Relaxed structures from a DFT study of F on C's site at the C core of the basal 30° Shockley partial in SiC (P63mc)

They can include metastable forms and reference structures, such as a clean host or a free molecule. Learned potentials proposed many of the starting structures, and made any amorphous part.

The defect in the dipole's cell (C447FSi448, charge +1), relaxed in r2SCAN:
896
Lattice="19.1785 -20.1684 -0.681 18.2296 20.1684 0.7312 0 0 12.3107" pbc="T T T"
Si 20.821 -2.2 0.128
C 15.377 -0.333 0.062
Si 11.781 0.267 0.108
C 17.267 -17.957 0.194
Si 20.828 -17.331 0.199
C 20.899 -5.354 0.239
Si 19.109 -4.729 0.224
C 19.054 -2.834 0.151
C 24.433 -2.8 0.182
Si 15.488 -2.222 0.181
Si 26.21 -2.137 0.195
C 15.551 -15.434 0.286
C 20.885 -15.441 0.251
Si 19.11 -14.808 0.261
C 19.14 -12.913 0.29
C 24.499 -12.924 0.316
Si 15.584 -12.288 0.323
Si 20.924 -12.288 0.292
C 15.593 -10.403 0.322
C 20.933 -10.398 0.302
Si 17.37 -9.772 0.3
Si 22.714 -9.762 0.323
C 17.363 -7.878 0.281
C 22.707 -7.861 0.316
Si 15.584 -7.261 0.296
Si 20.921 -7.244 0.282
C 15.563 -5.374 0.265
Si 13.785 -4.753 0.308
Si 24.475 -4.696 0.276
C 13.732 -2.858 0.257
C 10.208 -0.474 0.345
C 13.805 -12.902 0.363
C 10.258 -10.387 0.425
C 26.288 -10.404 0.385
Si 12.038 -9.773 0.374
C 12.034 -7.888 0.353
Si 10.257 -7.279 0.416
Si 26.286 -7.212 0.392
C 10.253 -5.399 0.424
C 26.282 -5.3 0.358
Si 10.224 -2.25 0.444
Si 28.071 -9.769 0.451
C 28.067 -7.857 0.477
Si 8.48 -4.775 0.511
Si 29.895 -4.7 0.544
C 31.673 -5.352 0.597
C 8.477 -2.901 0.567
C 29.94 -2.802 0.604
C 3.22 -2.843 0.67
Si 4.996 -2.222 0.661
Si 31.752 -2.192 0.691
Si 8.665 0.264 0.747
C 5.072 -0.326 0.76
C 31.879 -0.297 0.838
Si 3.317 0.315 0.782
Si 35.417 0.321 0.84
Si 30.141 0.344 0.91
C 3.421 2.204 0.879
C 8.816 2.141 1.018
C 30.201 2.243 1.025
Si 7.037 2.802 0.956
Si 33.736 2.845 0.962
C 7.08 4.693 1.002
Si 5.296 5.345 0.97
Si 7.11 7.862 1.043
Si 28.479 2.972 1.141
Si 10.699 5.295 1.128
Si 32.016 5.375 1.069
C 10.689 7.208 1.125
C 28.49 4.829 1.162
Si 26.71 5.422 1.239
C 26.709 7.3 1.231
Si 12.473 7.852 1.206
Si 28.488 7.906 1.171
C 12.465 9.751 1.216
Si 24.927 10.401 1.227
C 24.93 12.286 1.223
Si 12.472 12.922 1.249
C 24.999 2.253 1.314
C 12.499 4.681 1.259
C 23.183 4.754 1.32
Si 16.079 5.349 1.324
Si 21.406 5.373 1.34
C 16.053 7.244 1.282
C 21.385 7.266 1.308
Si 17.829 7.876 1.303
Si 23.155 7.898 1.284
C 17.818 9.765 1.292
C 23.15 9.779 1.266
Si 14.249 10.389 1.262
Si 19.597 10.399 1.293
C 14.253 12.289 1.283
C 19.604 12.293 1.301
Si 17.827 12.914 1.31
Si 23.158 12.91 1.271
C 17.852 14.804 1.342
C 23.175 14.795 1.303
Si 16.079 15.437 1.34
Si 21.408 15.431 1.34
Si 25.075 0.353 1.435
C 14.347 2.187 1.42
C 19.707 2.215 1.423
Si 12.529 2.783 1.356
Si 17.921 2.836 1.422
Si 23.225 2.866 1.369
C 17.866 4.725 1.354
C 16.131 17.333 1.402
Si 17.919 17.964 1.421
C 23.344 -0.297 1.522
Si 19.808 0.32 1.526
C 17.999 19.859 1.5
C 18.056 -0.322 1.56
Si 14.476 0.293 1.6
C 19.927 -17.959 1.724
Si 18.162 -17.328 1.741
C 16.394 -2.847 1.719
C 21.732 -2.823 1.69
Si 18.152 -2.211 1.676
Si 23.503 -2.181 1.686
C 12.732 -0.356 1.687
C 18.213 -15.439 1.794
Si 16.444 -14.805 1.824
Si 21.786 -14.811 1.8
C 21.816 -12.914 1.829
Si 18.251 -12.29 1.834
C 18.261 -10.402 1.838
Si 20.039 -9.768 1.837
C 14.7 -7.885 1.844
C 20.032 -7.872 1.822
Si 18.25 -7.254 1.813
C 18.228 -5.365 1.775
C 23.583 -5.335 1.817
Si 16.446 -4.741 1.786
Si 21.785 -4.718 1.772
C 27.207 -2.722 1.815
Si 12.839 -2.235 1.806
C 16.47 -12.912 1.853
Si 12.924 -12.275 1.912
Si 23.603 -12.291 1.852
C 12.929 -10.397 1.904
C 23.61 -10.396 1.869
Si 14.705 -9.774 1.865
Si 25.394 -9.759 1.914
C 25.389 -7.849 1.92
Si 12.922 -7.272 1.881
Si 23.599 -7.23 1.86
C 12.907 -5.391 1.862
Si 27.192 -4.655 1.903
Si 9.365 -9.773 1.972
C 9.363 -7.894 1.958
Si 7.589 -7.276 2.024
Si 28.966 -7.225 2.034
Si 11.132 -4.771 1.956
C 11.096 -2.885 1.975
C 7.596 -5.4 2.05
C 28.976 -5.319 2.051
Si 5.835 -4.75 2.112
Si 7.641 -2.244 2.144
Si 29.051 -2.16 2.144
Si 32.58 -4.723 2.161
C 5.864 -2.857 2.177
C 32.631 -2.826 2.229
Si 2.344 -2.208 2.222
Si 34.429 -2.202 2.269
C 7.736 -0.354 2.263
C 2.417 -0.313 2.3
Si 0.662 0.32 2.32
Si 5.985 0.297 2.314
Si 27.635 0.551 2.347
C 34.519 -0.306 2.368
Si 32.76 0.329 2.403
Si 4.331 2.828 2.438
C 29.273 -0.293 2.455
C 6.106 2.184 2.457
C 32.843 2.219 2.497
C 4.387 4.718 2.492
Si 9.775 2.731 2.628
Si 31.091 2.861 2.566
C 9.79 4.648 2.633
C 31.124 4.751 2.614
Si 7.998 5.313 2.565
C 8.007 7.223 2.587
C 27.62 2.37 2.704
Si 29.369 5.419 2.693
C 29.376 7.297 2.702
Si 9.792 7.85 2.654
C 9.788 9.753 2.68
Si 11.57 10.392 2.746
Si 25.852 2.919 2.823
C 25.827 4.793 2.797
Si 13.398 5.33 2.797
Si 24.055 5.398 2.843
C 13.376 7.23 2.76
C 18.722 7.255 2.848
C 24.043 7.284 2.82
Si 15.155 7.866 2.809
Si 20.494 7.885 2.845
Si 25.818 7.905 2.776
C 15.144 9.758 2.806
C 20.486 9.771 2.83
C 25.816 9.781 2.758
Si 16.926 10.394 2.829
Si 22.262 10.403 2.81
C 11.57 12.298 2.772
C 16.932 12.29 2.843
C 22.268 12.293 2.812
Si 15.152 12.914 2.831
Si 20.494 12.915 2.841
C 11.604 2.131 2.888
C 22.358 2.231 2.927
Si 15.247 2.825 2.943
Si 20.58 2.848 2.948
C 15.193 4.713 2.865
C 20.528 4.736 2.89
Si 18.747 5.361 2.886
C 15.178 14.807 2.864
C 20.517 14.802 2.873
Si 18.747 15.435 2.89
C 18.794 17.33 2.949
C 26.055 -0.247 2.988
Si 22.449 0.335 3.041
C 17.044 2.206 2.971
C 15.431 -0.336 3.125
C 20.702 -0.311 3.085
Si 17.166 0.311 3.084
C 19.053 -2.835 3.23
Si 20.819 -2.199 3.207
Si 11.789 0.242 3.247
C 17.267 -17.957 3.271
Si 20.827 -17.33 3.276
C 20.883 -15.44 3.329
Si 19.109 -14.808 3.338
C 15.572 -5.38 3.341
C 20.899 -5.354 3.318
Si 19.109 -4.73 3.302
C 13.76 -2.875 3.324
C 24.449 -2.787 3.259
Si 15.505 -2.223 3.25
Si 26.237 -2.117 3.279
C 15.551 -15.434 3.363
C 13.806 -12.903 3.44
C 19.139 -12.913 3.368
C 24.498 -12.922 3.393
Si 15.585 -12.29 3.4
Si 20.923 -12.288 3.369
C 15.594 -10.405 3.398
C 20.932 -10.398 3.38
Si 12.038 -9.778 3.45
Si 17.371 -9.774 3.377
Si 22.714 -9.763 3.401
C 12.035 -7.895 3.43
C 17.366 -7.881 3.358
C 22.707 -7.863 3.394
Si 15.589 -7.265 3.372
Si 20.921 -7.245 3.36
C 26.284 -5.3 3.434
Si 13.795 -4.764 3.376
Si 24.481 -4.69 3.354
C 10.257 -10.388 3.503
C 26.288 -10.404 3.463
Si 28.071 -9.768 3.529
Si 10.254 -7.294 3.485
Si 26.286 -7.212 3.469
C 10.248 -5.427 3.493
C 28.068 -7.857 3.554
Si 8.479 -4.791 3.586
Si 29.893 -4.701 3.626
Si 10.237 -2.325 3.587
C 31.672 -5.352 3.676
C 8.476 -2.916 3.654
C 3.214 -2.844 3.746
C 29.936 -2.804 3.694
Si 4.987 -2.219 3.732
Si 31.747 -2.188 3.775
C 5.055 -0.324 3.82
Si 3.31 0.315 3.85
C 31.859 -0.294 3.934
Si 8.58 0.26 3.859
Si 35.419 0.321 3.918
Si 30.101 0.352 4.006
C 3.418 2.205 3.956
Si 7.028 2.807 4.029
Si 33.737 2.846 4.039
Si 5.295 5.347 4.046
C 10.215 -0.511 4.144
C 8.807 2.137 4.096
C 30.204 2.241 4.109
C 7.079 4.696 4.08
Si 32.017 5.374 4.146
Si 7.11 7.862 4.12
Si 28.474 2.928 4.228
C 28.486 4.804 4.244
Si 10.701 5.299 4.198
C 10.691 7.211 4.202
Si 28.487 7.906 4.249
C 12.504 4.685 4.326
Si 26.712 5.416 4.318
C 26.709 7.297 4.308
Si 12.474 7.853 4.283
C 12.465 9.752 4.294
C 23.15 9.778 4.343
Si 14.249 10.389 4.339
Si 24.926 10.4 4.305
C 24.929 12.283 4.301
Si 12.472 12.922 4.326
Si 23.158 12.908 4.348
C 24.999 2.262 4.388
Si 12.542 2.793 4.409
Si 23.225 2.866 4.444
C 17.867 4.726 4.434
C 23.182 4.755 4.397
Si 16.08 5.35 4.402
Si 21.405 5.374 4.417
C 16.053 7.245 4.36
C 21.384 7.266 4.386
Si 17.829 7.876 4.381
Si 23.154 7.897 4.361
C 17.818 9.765 4.37
Si 19.597 10.399 4.37
C 14.253 12.289 4.36
C 19.604 12.293 4.379
Si 17.827 12.914 4.388
C 17.852 14.804 4.42
C 23.173 14.793 4.379
Si 16.08 15.437 4.418
Si 21.407 15.431 4.417
Si 25.114 0.37 4.496
C 14.362 2.189 4.486
C 19.709 2.216 4.503
Si 17.923 2.837 4.5
C 16.132 17.333 4.48
Si 17.919 17.963 4.499
C 18.058 -0.321 4.647
C 23.363 -0.288 4.584
Si 14.547 0.295 4.639
Si 19.809 0.321 4.609
C 18.001 19.859 4.579
C 12.854 -0.372 4.715
C 19.928 -17.959 4.802
Si 18.162 -17.329 4.819
Si 21.787 -4.716 4.849
C 16.397 -2.847 4.8
C 21.735 -2.82 4.765
Si 18.155 -2.21 4.757
Si 23.508 -2.174 4.759
C 18.213 -15.439 4.873
Si 16.444 -14.806 4.902
Si 21.785 -14.809 4.878
C 16.47 -12.912 4.932
C 21.816 -12.913 4.907
Si 18.251 -12.29 4.912
Si 23.604 -12.292 4.93
C 18.26 -10.402 4.916
C 23.61 -10.397 4.948
Si 14.71 -9.78 4.942
Si 20.04 -9.768 4.915
C 14.709 -7.896 4.921
C 20.033 -7.873 4.901
Si 18.251 -7.255 4.891
Si 23.599 -7.23 4.936
C 12.934 -5.425 4.936
C 18.229 -5.366 4.854
C 23.584 -5.335 4.892
Si 16.448 -4.742 4.863
C 27.198 -2.732 4.896
Si 12.884 -2.266 4.861
Si 12.924 -12.276 4.99
C 12.93 -10.397 4.982
Si 25.394 -9.76 4.992
C 9.363 -7.896 5.038
C 25.389 -7.848 4.998
Si 12.935 -7.293 4.955
Si 11.161 -4.845 5.007
Si 27.189 -4.658 4.981
C 11.175 -3.014 5.013
Si 9.365 -9.775 5.051
Si 7.588 -7.279 5.101
Si 28.966 -7.226 5.112
C 7.591 -5.403 5.129
C 28.974 -5.323 5.13
Si 5.827 -4.756 5.187
Si 32.582 -4.724 5.238
Si 7.601 -2.25 5.204
Si 29.022 -2.148 5.223
C 5.843 -2.868 5.251
C 32.636 -2.829 5.304
Si 2.346 -2.209 5.301
Si 34.432 -2.202 5.345
C 7.612 -0.358 5.326
C 2.426 -0.313 5.383
C 34.526 -0.307 5.443
Si 0.664 0.318 5.401
Si 5.921 0.305 5.38
C 29.161 -0.263 5.516
Si 32.772 0.331 5.472
C 6.096 2.189 5.533
Si 4.325 2.835 5.514
C 32.847 2.221 5.574
Si 31.095 2.864 5.64
C 4.385 4.721 5.569
Si 8.001 5.312 5.637
Si 9.799 2.742 5.681
C 9.797 4.65 5.705
C 31.126 4.753 5.691
C 8.008 7.22 5.665
Si 9.793 7.849 5.732
C 27.591 2.374 5.778
Si 29.371 5.421 5.763
C 13.374 7.226 5.839
C 29.377 7.298 5.777
C 9.788 9.753 5.758
C 25.815 9.78 5.836
Si 11.57 10.391 5.823
C 10.252 -0.519 5.908
C 11.641 2.152 5.944
Si 25.837 2.929 5.898
C 15.192 4.712 5.944
C 25.822 4.799 5.876
Si 13.397 5.325 5.874
Si 24.051 5.401 5.921
C 18.722 7.255 5.927
C 24.042 7.286 5.898
Si 15.155 7.865 5.888
Si 20.495 7.885 5.923
Si 25.817 7.904 5.853
C 15.144 9.757 5.884
C 20.487 9.771 5.908
Si 16.926 10.393 5.907
Si 22.262 10.403 5.888
C 11.57 12.298 5.85
C 16.932 12.29 5.921
C 22.269 12.293 5.891
Si 15.153 12.914 5.909
Si 20.495 12.914 5.919
C 15.179 14.806 5.941
C 25.948 -0.284 6.045
C 22.362 2.23 6.006
Si 15.245 2.825 6.017
Si 20.582 2.848 6.027
C 20.529 4.736 5.969
Si 18.748 5.361 5.965
C 20.517 14.802 5.952
Si 18.747 15.436 5.969
C 18.795 17.331 6.028
Si 22.461 0.336 6.112
Si 27.59 0.555 6.141
C 17.041 2.205 6.051
C 15.419 -0.336 6.214
C 20.711 -0.311 6.163
Si 11.884 0.268 6.15
Si 17.165 0.311 6.171
C 17.266 -17.957 6.35
C 19.056 -2.834 6.309
C 24.433 -2.8 6.338
Si 15.51 -2.225 6.332
Si 20.823 -2.199 6.285
Si 20.827 -17.331 6.354
C 15.55 -15.434 6.441
C 20.885 -15.442 6.407
Si 19.11 -14.808 6.417
C 19.14 -12.913 6.446
Si 20.924 -12.289 6.447
C 17.366 -7.881 6.437
Si 15.589 -7.266 6.449
Si 20.921 -7.245 6.438
C 15.572 -5.379 6.42
C 20.9 -5.354 6.395
Si 19.111 -4.73 6.38
Si 24.475 -4.696 6.432
C 13.759 -2.873 6.409
Si 26.209 -2.137 6.351
C 13.805 -12.903 6.519
C 24.502 -12.928 6.471
Si 15.585 -12.29 6.479
C 15.594 -10.405 6.479
C 20.933 -10.398 6.458
C 26.289 -10.406 6.541
Si 12.038 -9.778 6.528
Si 17.371 -9.774 6.456
Si 22.715 -9.763 6.479
C 12.036 -7.895 6.508
C 22.708 -7.862 6.472
Si 26.286 -7.212 6.547
C 26.281 -5.3 6.513
Si 13.797 -4.767 6.451
Si 10.255 -2.326 6.468
C 10.257 -10.389 6.582
Si 28.071 -9.769 6.607
C 28.067 -7.858 6.633
Si 10.254 -7.297 6.566
C 10.25 -5.423 6.566
Si 8.481 -4.787 6.65
Si 29.895 -4.7 6.699
C 8.492 -2.902 6.699
C 31.673 -5.352 6.753
C 3.218 -2.844 6.828
C 29.94 -2.802 6.759
Si 4.992 -2.224 6.81
Si 31.752 -2.192 6.846
Si 8.674 0.252 6.753
C 5.067 -0.329 6.915
Si 3.313 0.314 6.941
C 31.879 -0.297 6.993
Si 35.415 0.321 6.997
C 3.421 2.203 7.035
Si 30.141 0.344 7.066
C 8.849 2.112 7.148
Si 7.044 2.791 7.093
Si 33.736 2.845 7.118
Si 5.3 5.34 7.121
C 30.201 2.243 7.181
C 7.089 4.682 7.154
Si 32.016 5.374 7.225
Si 7.111 7.86 7.197
Si 28.479 2.972 7.297
C 28.49 4.829 7.318
Si 10.7 5.295 7.276
C 10.69 7.206 7.282
Si 28.487 7.904 7.327
C 12.499 4.68 7.411
Si 26.71 5.421 7.395
C 16.053 7.244 7.438
C 26.708 7.3 7.387
Si 12.473 7.851 7.361
Si 23.154 7.897 7.439
C 12.465 9.75 7.371
C 17.818 9.765 7.448
C 23.15 9.778 7.422
Si 14.249 10.388 7.417
Si 19.597 10.399 7.448
Si 24.926 10.399 7.383
C 14.253 12.289 7.438
C 24.93 12.284 7.38
Si 12.472 12.922 7.404
Si 23.157 12.908 7.427
C 24.999 2.253 7.47
Si 12.539 2.791 7.481
Si 23.225 2.866 7.525
C 17.866 4.725 7.512
C 23.183 4.754 7.476
Si 16.079 5.349 7.48
Si 21.406 5.373 7.496
C 21.384 7.266 7.464
Si 17.829 7.876 7.459
C 19.603 12.292 7.457
Si 17.826 12.914 7.465
C 17.852 14.804 7.498
C 23.174 14.794 7.46
Si 16.079 15.437 7.496
Si 21.406 15.43 7.496
Si 25.075 0.353 7.591
C 14.35 2.186 7.565
C 19.707 2.216 7.581
Si 17.921 2.837 7.578
C 16.13 17.333 7.558
Si 17.918 17.963 7.577
C 18.058 -0.322 7.726
C 23.344 -0.297 7.68
Si 14.507 0.298 7.714
Si 19.81 0.321 7.688
C 17.997 19.859 7.657
C 21.732 -2.823 7.847
Si 18.156 -2.21 7.836
Si 23.504 -2.181 7.842
C 12.731 -0.365 7.772
C 19.927 -17.959 7.88
Si 18.162 -17.328 7.897
C 18.228 -5.365 7.932
Si 16.447 -4.741 7.942
Si 21.785 -4.718 7.928
C 16.396 -2.846 7.88
Si 12.87 -2.255 7.934
C 18.213 -15.439 7.95
Si 16.444 -14.805 7.98
Si 21.788 -14.813 7.955
C 16.47 -12.912 8.01
C 21.819 -12.916 7.985
Si 18.251 -12.29 7.99
Si 23.606 -12.294 8.007
C 18.261 -10.402 7.994
C 23.611 -10.398 8.025
Si 14.706 -9.775 8.02
Si 20.04 -9.768 7.993
C 14.701 -7.884 7.998
C 20.032 -7.872 7.978
Si 12.924 -7.278 8.032
Si 18.251 -7.254 7.969
Si 23.599 -7.23 8.016
C 12.912 -5.39 8.012
C 23.584 -5.335 7.973
C 27.207 -2.722 7.97
Si 12.924 -12.275 8.069
C 12.929 -10.396 8.061
Si 9.365 -9.773 8.13
Si 25.394 -9.761 8.07
C 9.365 -7.891 8.118
C 25.389 -7.85 8.075
Si 11.141 -4.803 8.066
Si 27.192 -4.655 8.058
C 11.107 -2.875 8.058
Si 7.589 -7.277 8.179
Si 28.966 -7.225 8.189
C 7.598 -5.393 8.203
C 28.976 -5.319 8.206
Si 5.833 -4.751 8.264
Si 32.58 -4.723 8.316
C 5.876 -2.853 8.326
Si 7.652 -2.257 8.266
Si 29.052 -2.16 8.299
C 32.631 -2.826 8.384
Si 2.344 -2.209 8.378
Si 34.429 -2.202 8.424
C 7.822 -0.362 8.382
Si 5.989 0.294 8.441
C 2.417 -0.313 8.458
C 34.518 -0.306 8.524
Si 0.66 0.319 8.477
Si 27.636 0.551 8.502
C 29.274 -0.293 8.61
Si 32.759 0.329 8.559
C 6.121 2.175 8.606
Si 4.331 2.825 8.59
C 4.393 4.713 8.646
C 32.843 2.219 8.652
Si 31.091 2.861 8.722
Si 8.003 5.306 8.714
C 8.009 7.215 8.742
Si 9.785 2.722 8.754
C 9.795 4.63 8.784
C 31.124 4.751 8.77
Si 29.369 5.419 8.849
Si 9.793 7.848 8.81
C 9.787 9.751 8.836
C 27.62 2.37 8.86
C 13.375 7.226 8.916
C 29.376 7.298 8.858
Si 25.818 7.905 8.932
C 25.816 9.782 8.914
Si 11.57 10.391 8.901
C 11.57 12.298 8.928
C 11.614 2.116 9.035
Si 25.852 2.919 8.979
C 15.19 4.71 9.021
C 20.528 4.737 9.047
C 25.828 4.793 8.952
Si 13.397 5.327 8.954
Si 18.747 5.361 9.043
Si 24.055 5.398 8.999
C 18.722 7.255 9.004
C 24.044 7.284 8.975
Si 15.155 7.865 8.965
Si 20.494 7.885 9.001
C 15.144 9.757 8.962
C 20.486 9.771 8.985
Si 16.925 10.393 8.984
Si 22.262 10.403 8.965
C 16.931 12.29 8.999
C 22.268 12.293 8.969
Si 15.152 12.914 8.987
Si 20.494 12.914 8.997
C 15.177 14.806 9.019
C 20.516 14.802 9.029
Si 18.747 15.435 9.046
C 26.055 -0.247 9.144
C 17.035 2.204 9.127
C 22.357 2.231 9.083
Si 15.241 2.824 9.101
Si 20.579 2.848 9.105
C 18.794 17.33 9.106
C 20.701 -0.312 9.244
Si 17.149 0.31 9.243
Si 22.449 0.335 9.199
C 15.389 -0.334 9.283
Si 11.98 0.303 9.29
C 17.267 -17.957 9.426
Si 20.829 -17.332 9.43
C 19.052 -2.834 9.389
C 24.45 -2.788 9.415
Si 15.498 -2.223 9.407
Si 20.819 -2.199 9.365
Si 26.238 -2.118 9.435
C 15.551 -15.434 9.518
C 20.886 -15.442 9.484
Si 19.11 -14.809 9.494
C 19.141 -12.914 9.524
C 24.502 -12.928 9.549
Si 20.924 -12.289 9.525
C 20.933 -10.398 9.535
Si 17.37 -9.772 9.533
C 17.363 -7.879 9.514
C 22.707 -7.863 9.55
Si 15.586 -7.262 9.528
Si 20.92 -7.245 9.516
C 15.564 -5.375 9.497
C 20.898 -5.354 9.474
Si 13.789 -4.759 9.535
Si 19.109 -4.73 9.459
Si 24.481 -4.69 9.509
C 13.741 -2.863 9.481
F 10.37 -0.539 9.475
C 13.806 -12.902 9.596
Si 15.585 -12.288 9.556
C 15.593 -10.402 9.555
C 26.289 -10.406 9.618
Si 12.038 -9.773 9.606
Si 22.714 -9.763 9.556
C 12.035 -7.885 9.586
Si 10.257 -7.283 9.642
Si 26.286 -7.212 9.624
C 10.256 -5.389 9.645
C 26.284 -5.301 9.589
C 10.257 -10.385 9.66
Si 28.071 -9.769 9.684
C 28.068 -7.858 9.709
Si 8.47 -4.8 9.741
Si 10.263 -2.563 9.655
C 31.672 -5.352 9.831
Si 29.893 -4.701 9.781
C 8.488 -2.882 9.797
C 29.935 -2.804 9.849
C 3.222 -2.843 9.9
Si 4.997 -2.221 9.886
Si 31.747 -2.188 9.931
C 5.08 -0.324 9.965
Si 3.318 0.314 10.001
Si 8.41 0.34 10.018
C 31.859 -0.294 10.09
Si 35.418 0.321 10.074
C 3.424 2.202 10.109
Si 30.101 0.352 10.161
C 8.851 2.106 10.244
Si 7.015 2.807 10.185
Si 33.736 2.846 10.195
C 7.091 4.686 10.234
Si 5.296 5.341 10.202
C 30.204 2.241 10.265
Si 32.017 5.375 10.302
Si 7.112 7.859 10.276
Si 28.474 2.929 10.384
C 28.486 4.805 10.399
Si 10.697 5.292 10.359
C 10.689 7.205 10.357
Si 12.473 7.85 10.439
Si 28.487 7.908 10.405
C 12.464 9.749 10.449
C 24.999 2.262 10.543
C 12.498 4.681 10.482
Si 26.712 5.417 10.473
C 16.052 7.243 10.515
C 21.385 7.266 10.541
C 26.71 7.298 10.464
Si 17.829 7.875 10.536
Si 23.155 7.898 10.516
C 17.818 9.764 10.525
C 23.151 9.779 10.499
Si 14.249 10.388 10.495
Si 19.596 10.399 10.526
Si 24.927 10.402 10.46
C 14.253 12.289 10.516
C 19.603 12.292 10.535
C 24.931 12.287 10.457
Si 12.472 12.921 10.482
Si 17.826 12.914 10.543
Si 23.157 12.91 10.503
C 23.176 14.797 10.534
C 14.345 2.187 10.646
Si 12.533 2.798 10.598
Si 23.225 2.867 10.6
C 17.864 4.724 10.589
C 23.183 4.755 10.553
Si 16.077 5.347 10.559
Si 21.406 5.374 10.573
C 17.852 14.804 10.575
Si 16.08 15.437 10.574
Si 21.407 15.431 10.572
C 16.132 17.333 10.635
C 23.364 -0.289 10.739
Si 25.114 0.37 10.651
C 19.704 2.215 10.659
Si 17.917 2.835 10.657
Si 17.919 17.963 10.654
C 18 19.859 10.735
C 18.042 -0.322 10.802
Si 14.492 0.296 10.812
Si 19.8 0.32 10.764
C 21.736 -2.82 10.921
Si 18.147 -2.21 10.913
Si 23.508 -2.174 10.914
C 12.728 -0.356 10.868
C 19.93 -17.96 10.956
Si 18.163 -17.329 10.974
C 18.214 -15.44 11.028
Si 21.785 -14.81 11.033
Si 18.248 -7.253 11.047
C 18.224 -5.364 11.009
C 23.585 -5.335 11.047
Si 16.441 -4.739 11.021
Si 21.787 -4.717 11.004
C 16.384 -2.843 10.958
Si 12.861 -2.246 11.023
Si 16.444 -14.805 11.057
C 16.47 -12.912 11.087
C 21.817 -12.914 11.062
Si 12.924 -12.274 11.145
Si 18.251 -12.289 11.067
Si 23.605 -12.293 11.086
C 12.929 -10.393 11.137
C 18.26 -10.401 11.072
C 23.611 -10.397 11.102
Si 14.707 -9.775 11.098
Si 20.039 -9.768 11.07
Si 25.394 -9.76 11.147
C 14.702 -7.886 11.076
C 20.031 -7.872 11.056
Si 12.927 -7.278 11.115
Si 23.6 -7.23 11.091
C 12.917 -5.398 11.095
Si 27.189 -4.658 11.137
C 27.198 -2.732 11.051
Si 9.367 -9.768 11.207
C 9.368 -7.881 11.194
C 25.389 -7.849 11.152
Si 11.15 -4.808 11.189
C 11.131 -2.921 11.185
Si 7.589 -7.274 11.258
Si 28.966 -7.226 11.267
C 7.596 -5.392 11.285
C 28.974 -5.323 11.285
Si 5.828 -4.752 11.344
Si 32.582 -4.724 11.393
C 5.858 -2.861 11.403
Si 7.62 -2.247 11.387
Si 29.022 -2.148 11.378
C 32.636 -2.829 11.46
Si 2.35 -2.208 11.455
Si 34.431 -2.202 11.5
C 7.656 -0.356 11.497
C 2.432 -0.313 11.533
Si 5.924 0.305 11.542
C 34.525 -0.307 11.598
Si 0.668 0.318 11.554
Si 32.771 0.33 11.628
C 29.161 -0.263 11.671
C 6.101 2.187 11.689
C 32.847 2.221 11.729
Si 4.325 2.833 11.672
C 4.387 4.72 11.724
Si 31.095 2.864 11.796
C 31.126 4.753 11.846
Si 8.002 5.31 11.802
C 8.008 7.219 11.82
C 27.591 2.374 11.933
Si 9.803 2.73 11.885
C 9.792 4.643 11.863
Si 29.371 5.422 11.918
C 29.377 7.299 11.932
Si 9.793 7.848 11.888
C 9.787 9.752 11.913
C 25.822 4.8 12.031
Si 13.394 5.324 12.036
C 13.373 7.225 11.993
Si 15.154 7.864 12.043
Si 25.819 7.906 12.009
C 15.143 9.756 12.039
C 25.818 9.784 11.991
Si 11.57 10.391 11.979
Si 22.262 10.404 12.043
C 11.57 12.297 12.006
C 22.269 12.294 12.045
C 11.629 2.157 12.118
Si 25.838 2.93 12.053
C 15.188 4.709 12.099
C 20.529 4.736 12.123
Si 18.748 5.361 12.12
Si 24.052 5.402 12.076
C 18.722 7.255 12.081
C 24.043 7.287 12.053
Si 20.495 7.885 12.078
C 20.487 9.772 12.063
Si 16.925 10.393 12.062
C 16.932 12.289 12.076
Si 15.152 12.914 12.064
Si 20.494 12.915 12.074
C 15.179 14.805 12.097
C 20.518 14.803 12.106
Si 18.748 15.436 12.124
C 25.949 -0.285 12.2
C 17.033 2.204 12.206
C 22.361 2.23 12.16
Si 15.236 2.821 12.185
Si 20.581 2.847 12.181
C 18.797 17.331 12.182
C 20.709 -0.312 12.315
Si 17.139 0.31 12.325
Si 22.46 0.336 12.265
Si 27.59 0.555 12.296
